Relaxed surfaces of BO4Mg2H (P21)

Miller indices refer to the conventional cell with roughly a = 8.3 Å, b = 4.9 Å, c = 5.8 Å, beta = 123.1°. A slab's termination, or an adsorbate's site, needn't be the most stable one. Unless it was free, the lattice is the bulk crystal's, which may come from another functional.

A (001) slab (6 B, 6 H, 12 Mg and 24 O atoms), relaxed in r2SCAN+rVV10:
48
Lattice="4.9031 0 0 0 8.2588 0 0 0 28.401" pbc="T T F"
H 0.839 1.863 6.927
O 1.032 1.832 7.867
Mg 2.086 3.386 8.767
O 1.169 5.127 8.871
B 4.721 5.363 8.963
O 4.227 6.658 8.968
Mg 0.123 0.281 9.055
O 3.854 4.283 9.158
Mg 2.443 6.358 9.822
O 3.718 1.351 10.022
O 1.778 8.211 10.019
B 2.358 1.184 10.191
O 1.609 2.337 10.387
Mg 4.651 2.99 10.557
O 2.327 5.752 11.684
H 1.592 5.117 11.775
H 3.961 4.818 11.979
O 4.711 4.196 12.059
Mg 2.23 6.95 13.216
O 1.225 0.34 13.481
B 4.77 0.432 13.65
O 4.171 1.66 13.804
O 4.011 7.54 13.757
Mg 4.822 3.496 13.871
Mg 2.371 1.523 14.53
O 1.72 3.359 14.597
O 1.559 5.738 14.644
B 2.318 4.587 14.751
O 3.676 4.679 14.92
Mg 4.681 6.328 15.185
O 2.259 0.823 16.342
H 1.509 0.201 16.422
H 4.044 8.161 16.626
O 4.778 7.526 16.717
Mg 2.199 2.029 17.844
O 4.061 2.683 18.014
B 4.81 3.835 18.21
O 1.267 3.668 18.379
O 4.229 5.067 18.382
Mg 4.894 6.92 18.579
O 1.402 0.737 19.243
Mg 2.574 4.738 19.346
O 1.776 6.62 19.432
B 2.269 7.914 19.438
O 3.621 8.151 19.53
Mg 4.537 1.633 19.634
O 3.484 3.187 20.534
H 3.29 3.156 21.474
